Relaxed structures from a DFT study of these cases:
- Mg (P63/mmc)
- pseudomorphic Mg on bare TiC(100)

They can include metastable forms and reference structures, such as a clean host or a free molecule. Learned potentials proposed many of the starting structures, and made any amorphous part.

Whole layers (C4MgTi4), relaxed in r2SCAN+rVV10 with the first 4 atoms held:
9
Lattice="2.5421 -1.6947 0 1.6947 2.5421 0 0 0 28.5" pbc="T T F"
Ti 0 0 2
C 2.118 0.424 2
C 0 0 4.16
Ti 2.118 0.424 4.16
Ti 0 0 6.294
C 2.118 0.424 6.33
Ti 2.118 0.424 8.399
C 0 0 8.505
Mg 0 0 10.708

Whole layers (C4MgTi4), relaxed in r2SCAN+rVV10 with the first 4 atoms held:
9
Lattice="2.5421 -1.6947 0 1.6947 2.5421 0 0 0 28.5" pbc="T T F"
Ti 0 0 2
C 2.118 0.424 2
C 0 0 4.16
Ti 2.118 0.424 4.16
Ti 0 0 6.288
C 2.118 0.424 6.328
Ti 2.118 0.424 8.391
C 0 0 8.536
Mg 2.118 0.424 11.521

Whole layers (C4MgTi4), relaxed in r2SCAN+rVV10 with the first 4 atoms held:
9
Lattice="2.5421 -1.6947 0 1.6947 2.5421 0 0 0 28.5" pbc="T T F"
Ti 0 0 2
C 2.118 0.424 2
C 0 0 4.16
Ti 2.118 0.424 4.16
Ti 0 0 6.286
C 2.119 0.424 6.328
Ti 2.119 0.424 8.374
C 0 0 8.597
Mg 1.271 -0.847 10.778

Whole layers (C4MgTi4), relaxed in PBEsol with the first 4 atoms held:
9
Lattice="2.5421 -1.6947 0 1.6947 2.5421 0 0 0 28.5" pbc="T T F"
Ti 0 0 2
C 2.118 0.424 2
C 0 0 4.16
Ti 2.118 0.424 4.16
Ti 0 0 6.274
C 2.118 0.424 6.306
Ti 2.118 0.424 8.359
C 0 0 8.463
Mg 0 0 10.659

Whole layers (C4MgTi4), relaxed in rev-vdW-DF2 with the first 4 atoms held:
9
Lattice="2.5421 -1.6947 0 1.6947 2.5421 0 0 0 28.5" pbc="T T F"
Ti 0 0 2
C 2.118 0.424 2
C 0 0 4.16
Ti 2.118 0.424 4.16
Ti 0 0 6.292
C 2.118 0.424 6.325
Ti 2.118 0.424 8.393
C 0 0 8.505
Mg 0 0 10.715

Whole layers (C4MgTi4), relaxed in RPBE with the first 4 atoms held:
9
Lattice="2.5421 -1.6947 0 1.6947 2.5421 0 0 0 28.5" pbc="T T F"
Ti 0 0 2
C 2.118 0.424 2
C 0 0 4.16
Ti 2.118 0.424 4.16
Ti 0 0 6.322
C 2.118 0.424 6.359
Ti 2.118 0.424 8.454
C 0 0 8.574
Mg 0 0 10.818

Whole layers (C4Mg2Ti4), relaxed in r2SCAN+rVV10 with the first 4 atoms held:
10
Lattice="2.5421 -1.6947 0 1.6947 2.5421 0 0 0 28.5" pbc="T T F"
Ti 0 0 2
C 2.118 0.424 2
C 0 0 4.16
Ti 2.118 0.424 4.16
Ti 0 0 6.291
C 2.118 0.424 6.331
Ti 2.118 0.424 8.393
C 0 0 8.509
Mg 0 0 10.699
Mg 2.118 0.424 12.98

Whole layers (C4Mg2Ti4), relaxed in r2SCAN+rVV10 with the first 4 atoms held:
10
Lattice="2.5421 -1.6947 0 1.6947 2.5421 0 0 0 28.5" pbc="T T F"
Ti 0 0 2
C 2.118 0.424 2
C 0 0 4.16
Ti 2.118 0.424 4.16
Ti 0 0 6.282
C 2.119 0.424 6.329
Ti 2.119 0.424 8.371
C 0 0 8.614
Mg 1.272 -0.846 10.781
Mg 0.848 1.273 13.133

Whole layers (C4Mg2Ti4), relaxed in r2SCAN+rVV10 with the first 4 atoms held:
10
Lattice="2.5421 -1.6947 0 1.6947 2.5421 0 0 0 28.5" pbc="T T F"
Ti 0 0 2
C 2.118 0.424 2
C 0 0 4.16
Ti 2.118 0.424 4.16
Ti 0 0 6.286
C 2.118 0.424 6.326
Ti 2.118 0.424 8.391
C 0 0 8.535
Mg 2.118 0.424 11.544
Mg 0 0 13.827

Whole layers (C4Mg2Ti4), relaxed in PBEsol with the first 4 atoms held:
10
Lattice="2.5421 -1.6947 0 1.6947 2.5421 0 0 0 28.5" pbc="T T F"
Ti 0 0 2
C 2.118 0.424 2
C 0 0 4.16
Ti 2.118 0.424 4.16
Ti 0 0 6.273
C 2.118 0.424 6.307
Ti 2.118 0.424 8.355
C 0 0 8.468
Mg 0 0 10.656
Mg 2.118 0.424 12.953

Whole layers (C4Mg2Ti4), relaxed in rev-vdW-DF2 with the first 4 atoms held:
10
Lattice="2.5421 -1.6947 0 1.6947 2.5421 0 0 0 28.5" pbc="T T F"
Ti 0 0 2
C 2.118 0.424 2
C 0 0 4.16
Ti 2.118 0.424 4.16
Ti 0 0 6.29
C 2.118 0.424 6.326
Ti 2.118 0.424 8.389
C 0 0 8.509
Mg 0 0 10.708
Mg 2.118 0.424 13.027

Whole layers (C4Mg2Ti4), relaxed in RPBE with the first 4 atoms held:
10
Lattice="2.5421 -1.6947 0 1.6947 2.5421 0 0 0 28.5" pbc="T T F"
Ti 0 0 2
C 2.118 0.424 2
C 0 0 4.16
Ti 2.118 0.424 4.16
Ti 0 0 6.319
C 2.118 0.424 6.361
Ti 2.118 0.424 8.45
C 0 0 8.58
Mg 0 0 10.814
Mg 2.118 0.424 13.19

Whole layers (C4Mg3Ti4), relaxed in r2SCAN+rVV10 with the first 4 atoms held:
11
Lattice="2.5421 -1.6947 0 1.6947 2.5421 0 0 0 28.5" pbc="T T F"
Ti 0 0 2
C 2.118 0.424 2
C 0 0 4.16
Ti 2.118 0.424 4.16
Ti 2.542 -1.694 6.29
C 2.118 0.424 6.332
Ti 2.118 0.424 8.394
C 0 0 8.513
Mg 2.541 -1.694 10.704
Mg 2.116 0.425 12.991
Mg 2.538 -1.692 15.341

Whole layers (C4Mg3Ti4), relaxed in r2SCAN+rVV10 with the first 4 atoms held:
11
Lattice="2.5421 -1.6947 0 1.6947 2.5421 0 0 0 28.5" pbc="T T F"
Ti 0 0 2
C 2.118 0.424 2
C 0 0 4.16
Ti 2.118 0.424 4.16
Ti 0 0 6.28
C 2.118 0.424 6.33
Ti 2.118 0.424 8.37
C 0 0 8.62
Mg 1.271 -0.847 10.774
Mg 0.847 1.271 13.125
Mg 1.271 -0.848 15.493

Whole layers (C4Mg3Ti4), relaxed in PBEsol with the first 4 atoms held:
11
Lattice="2.5421 -1.6947 0 1.6947 2.5421 0 0 0 28.5" pbc="T T F"
Ti 0 0 2
C 2.118 0.424 2
C 0 0 4.16
Ti 2.118 0.424 4.16
Ti 0 0 6.271
C 2.118 0.424 6.307
Ti 2.118 0.424 8.354
C 0 0 8.47
Mg 0 0 10.659
Mg 2.118 0.424 12.959
Mg 0 0 15.321

Whole layers (C4Mg3Ti4), relaxed in rev-vdW-DF2 with the first 4 atoms held:
11
Lattice="2.5421 -1.6947 0 1.6947 2.5421 0 0 0 28.5" pbc="T T F"
Ti 0 0 2
C 2.118 0.424 2
C 0 0 4.16
Ti 2.118 0.424 4.16
Ti 0 0 6.289
C 2.118 0.424 6.327
Ti 2.118 0.424 8.389
C 0 0 8.512
Mg 0 0 10.711
Mg 2.118 0.424 13.019
Mg 0 0 15.416

Whole layers (C4Mg3Ti4), relaxed in RPBE with the first 4 atoms held:
11
Lattice="2.5421 -1.6947 0 1.6947 2.5421 0 0 0 28.5" pbc="T T F"
Ti 0 0 2
C 2.118 0.424 2
C 0 0 4.16
Ti 2.118 0.424 4.16
Ti 0 0 6.318
C 2.118 0.424 6.362
Ti 2.118 0.424 8.449
C 0 0 8.583
Mg 0 0 10.818
Mg 2.118 0.424 13.185
Mg 0 0 15.618
